Relaxed structures: P63/mmc MoTe2(0001) on Fm-3m HfO2(111)

7 cells of MoTe2(0001) on 7 of HfO2(111), with [5-1-40] along [2-31]; the film is strained by +0.5% and +0.5% in the plane and −0.2% along its normal. The learned potential PET-MAD placed the film on the substrate, for up to three pairs of terminations. DFT then relaxed up to 6 Å on each side of the interface, with the rest of the substrate held and the rest of the film rigid, and the same atoms of each slab alone.

The interface (49 Hf, 28 Mo, 98 O and 56 Te atoms), relaxed in r2SCAN+rVV10:
231
Lattice="-1.7812 9.2553 0 -7.1247 -6.1702 0 0 0 60.48" pbc="T T F"
O -7.123 -4.114 6.825
O -5.342 -1.029 6.825
O -1.779 -1.029 6.825
O -7.123 2.056 6.825
O -3.56 2.056 6.825
O -5.342 5.142 6.825
O -1.779 5.141 6.825
Hf -5.346 -3.091 7.624
Hf -7.128 -0.006 7.624
Hf -3.565 -0.006 7.624
Hf -5.346 3.079 7.624
Hf -1.784 3.079 7.624
Hf -3.565 6.164 7.624
Hf -1.784 9.249 7.624
O -7.124 -2.058 8.356
O -3.561 -2.058 8.356
O -5.343 1.027 8.356
O -1.78 1.027 8.356
O -7.124 4.112 8.356
O -3.561 4.112 8.356
O -1.78 7.197 8.356
O -5.343 -3.087 9.758
O -7.125 -0.002 9.758
O -3.562 -0.002 9.758
O -5.343 3.083 9.758
O -1.781 3.083 9.758
O -3.562 6.168 9.758
O -1.781 9.254 9.758
Hf -7.131 -2.059 10.5
Hf -3.568 -2.059 10.5
Hf -5.35 1.026 10.5
Hf -1.787 1.026 10.5
Hf -7.131 4.111 10.5
Hf -3.568 4.111 10.5
Hf -1.787 7.197 10.5
O -7.125 -4.115 11.227
O -5.344 -1.03 11.227
O -1.781 -1.03 11.227
O -7.125 2.055 11.227
O -3.563 2.055 11.227
O -5.344 5.14 11.227
O -1.782 5.14 11.227
O -7.125 -2.057 12.695
O -3.562 -2.057 12.695
O -5.343 1.028 12.695
O -1.781 1.028 12.695
O -7.125 4.114 12.695
O -3.562 4.114 12.695
O -1.781 7.199 12.695
Hf -7.125 -4.114 13.422
Hf -5.343 -1.028 13.422
Hf -1.781 -1.028 13.422
Hf -7.125 2.057 13.422
Hf -3.562 2.057 13.422
Hf -5.343 5.142 13.422
Hf -1.781 5.142 13.422
O -5.343 -3.085 14.149
O -7.125 0 14.149
O -3.562 0 14.149
O 0 0 14.149
O -5.343 3.085 14.149
O -1.781 3.085 14.149
O -3.562 6.17 14.149
O -7.125 -4.114 15.604
O -5.343 -1.028 15.604
O -1.781 -1.028 15.604
O -7.125 2.057 15.604
O -3.562 2.057 15.604
O -5.343 5.142 15.604
O -1.781 5.142 15.604
Hf -5.343 -3.085 16.331
Hf -7.125 0 16.331
Hf -3.562 0 16.331
Hf 0 0 16.331
Hf -5.343 3.085 16.331
Hf -1.781 3.085 16.331
Hf -3.562 6.17 16.331
O -7.125 -2.057 17.058
O -3.562 -2.057 17.058
O -5.343 1.028 17.058
O -1.781 1.028 17.058
O -7.125 4.114 17.058
O -3.562 4.114 17.058
O -1.781 7.199 17.058
O -5.343 -3.085 18.512
O -7.125 0 18.512
O -3.562 0 18.512
O 0 0 18.512
O -5.343 3.085 18.512
O -1.781 3.085 18.512
O -3.562 6.17 18.512
Hf -7.125 -2.057 19.239
Hf -3.562 -2.057 19.239
Hf -5.343 1.028 19.239
Hf -1.781 1.028 19.239
Hf -7.125 4.114 19.239
Hf -3.562 4.114 19.239
Hf -1.781 7.199 19.239
O -7.125 -4.114 19.967
O -5.343 -1.028 19.967
O -1.781 -1.028 19.967
O -7.125 2.057 19.967
O -3.562 2.057 19.967
O -5.343 5.142 19.967
O -1.781 5.142 19.967
O -7.126 -2.058 21.438
O -3.56 -2.06 21.437
O -5.347 1.028 21.436
O -1.779 1.031 21.437
O -7.125 4.113 21.439
O -3.563 4.115 21.438
O -1.78 7.198 21.438
Hf -7.127 -4.111 22.165
Hf -5.345 -1.027 22.162
Hf -1.782 -1.031 22.163
Hf -7.126 2.054 22.165
Hf -3.56 2.057 22.163
Hf -5.34 5.142 22.165
Hf -1.781 5.142 22.175
O -5.342 -3.084 22.904
O -7.123 -0.006 22.909
O -3.563 0 22.896
O -0.002 0.001 22.904
O -5.344 3.083 22.904
O -1.787 3.087 22.91
O -3.558 6.174 22.911
O -7.127 -4.107 24.305
O -5.333 -1.027 24.305
O -1.789 -1.02 24.305
O -7.129 2.05 24.305
O -3.566 2.048 24.305
O -5.337 5.14 24.305
O -1.781 5.142 24.32
Hf -5.342 -3.082 25.026
Hf -7.12 -0.001 25.048
Hf -3.563 0 25.029
Hf -0.003 0 25.026
Hf -5.342 3.082 25.027
Hf -1.784 3.082 25.049
Hf -3.564 6.174 25.051
O -7.106 -2.05 25.823
O -3.552 -2.062 25.824
O -5.353 1.02 25.824
O -1.783 1.042 25.823
O -7.125 4.111 25.794
O -3.565 4.096 25.824
O -1.796 7.21 25.823
Te -4.843 -1.552 28.983
Te -1.524 -0.249 28.984
Te -7.61 0.637 28.975
Te -4.316 1.973 28.982
Te -1.035 3.274 28.975
Te -7.123 4.173 29.009
Te -3.818 5.515 28.973
Mo -6.119 -3.165 30.77
Mo -2.804 -1.85 30.771
Mo -5.59 0.357 30.772
Mo -2.288 1.667 30.771
Mo -8.394 2.541 30.77
Mo -5.074 3.887 30.769
Mo -1.78 5.2 30.756
Te -4.838 -1.558 32.559
Te -1.522 -0.243 32.559
Te -7.63 0.637 32.554
Te -4.321 1.972 32.559
Te -1.025 3.291 32.554
Te -7.123 4.171 32.55
Te -3.809 5.499 32.554
Te -6.109 -3.172 36.047
Te -2.801 -1.85 36.047
Te -5.6 0.354 36.047
Te -2.292 1.676 36.047
Te -8.399 2.557 36.047
Te -5.091 3.879 36.047
Te -1.783 5.202 36.047
Mo -4.838 -1.557 37.837
Mo -1.53 -0.235 37.837
Mo -7.637 0.647 37.837
Mo -4.329 1.969 37.837
Mo -1.021 3.291 37.837
Mo -7.128 4.173 37.837
Mo -3.82 5.495 37.837
Te -6.109 -3.173 39.627
Te -2.801 -1.851 39.627
Te -5.6 0.353 39.627
Te -2.292 1.675 39.627
Te -8.399 2.556 39.627
Te -5.091 3.878 39.627
Te -1.783 5.201 39.627
Te -4.836 -1.553 43.149
Te -1.528 -0.231 43.149
Te -7.635 0.651 43.149
Te -4.327 1.973 43.149
Te -1.02 3.295 43.149
Te -7.126 4.177 43.149
Te -3.818 5.499 43.149
Mo -6.107 -3.169 44.939
Mo -2.799 -1.846 44.939
Mo -5.598 0.357 44.939
Mo -2.29 1.679 44.939
Mo -8.397 2.561 44.939
Mo -5.089 3.883 44.939
Mo -1.781 5.205 44.939
Te -4.835 -1.555 46.73
Te -1.527 -0.232 46.73
Te -7.634 0.649 46.73
Te -4.326 1.971 46.73
Te -1.018 3.293 46.73
Te -7.125 4.175 46.73
Te -3.817 5.497 46.73
Te -6.106 -3.177 50.194
Te -2.798 -1.855 50.194
Te -5.597 0.349 50.194
Te -2.289 1.671 50.194
Te -8.396 2.552 50.194
Te -5.088 3.874 50.194
Te -1.78 5.197 50.194
Mo -4.836 -1.56 51.982
Mo -1.528 -0.238 51.982
Mo -7.635 0.643 51.982
Mo -4.327 1.965 51.982
Mo -1.019 3.288 51.982
Mo -7.126 4.169 51.982
Mo -3.818 5.491 51.982
Te -6.105 -3.178 53.764
Te -2.797 -1.856 53.764
Te -5.596 0.347 53.764
Te -2.288 1.67 53.764
Te -8.395 2.551 53.764
Te -5.087 3.873 53.764
Te -1.779 5.196 53.764

The strained slab of P63/mmc MoTe2(0001) alone (28 Mo and 56 Te atoms), relaxed in r2SCAN+rVV10:
84
Lattice="-1.7812 9.2553 0 -7.1247 -6.1702 0 0 0 38.4" pbc="T T F"
Te -4.827 -1.54 6.819
Te -1.518 -0.217 6.819
Te -7.626 0.664 6.819
Te -4.317 1.986 6.818
Te -1.009 3.309 6.819
Te -7.116 4.19 6.819
Te -3.809 5.513 6.819
Mo -6.099 -3.153 8.604
Mo -2.791 -1.831 8.604
Mo -5.59 0.373 8.604
Mo -2.282 1.695 8.604
Mo -8.389 2.577 8.604
Mo -5.081 3.899 8.603
Mo -1.774 5.221 8.604
Te -4.827 -1.538 10.392
Te -1.519 -0.215 10.391
Te -7.626 0.666 10.391
Te -4.318 1.988 10.391
Te -1.01 3.311 10.391
Te -7.117 4.192 10.391
Te -3.809 5.515 10.391
Te -6.101 -3.157 13.864
Te -2.793 -1.835 13.864
Te -5.592 0.369 13.864
Te -2.284 1.691 13.864
Te -8.391 2.573 13.864
Te -5.083 3.895 13.864
Te -1.776 5.217 13.864
Mo -4.831 -1.541 15.655
Mo -1.523 -0.219 15.655
Mo -7.63 0.662 15.655
Mo -4.322 1.984 15.655
Mo -1.014 3.307 15.655
Mo -7.121 4.188 15.655
Mo -3.813 5.51 15.655
Te -6.101 -3.158 17.445
Te -2.793 -1.836 17.445
Te -5.592 0.368 17.445
Te -2.284 1.69 17.445
Te -8.391 2.572 17.445
Te -5.083 3.894 17.445
Te -1.776 5.216 17.445
Te -4.829 -1.538 20.966
Te -1.521 -0.215 20.966
Te -7.628 0.666 20.966
Te -4.32 1.988 20.966
Te -1.012 3.311 20.966
Te -7.119 4.192 20.966
Te -3.811 5.514 20.966
Mo -6.1 -3.153 22.756
Mo -2.792 -1.831 22.756
Mo -5.591 0.372 22.756
Mo -2.283 1.695 22.756
Mo -8.39 2.576 22.756
Mo -5.082 3.898 22.756
Mo -1.774 5.221 22.756
Te -4.828 -1.539 24.547
Te -1.52 -0.217 24.547
Te -7.627 0.664 24.547
Te -4.319 1.986 24.547
Te -1.011 3.309 24.547
Te -7.118 4.19 24.547
Te -3.81 5.512 24.547
Te -6.098 -3.162 28.012
Te -2.791 -1.84 28.012
Te -5.59 0.364 28.012
Te -2.282 1.686 28.012
Te -8.389 2.567 28.012
Te -5.081 3.89 28.012
Te -1.773 5.212 28.012
Mo -4.828 -1.545 29.799
Mo -1.52 -0.223 29.799
Mo -7.627 0.658 29.799
Mo -4.319 1.981 29.799
Mo -1.011 3.303 29.799
Mo -7.118 4.184 29.799
Mo -3.81 5.506 29.799
Te -6.097 -3.163 31.582
Te -2.789 -1.841 31.582
Te -5.588 0.363 31.582
Te -2.28 1.685 31.582
Te -8.387 2.566 31.582
Te -5.079 3.889 31.582
Te -1.772 5.211 31.582
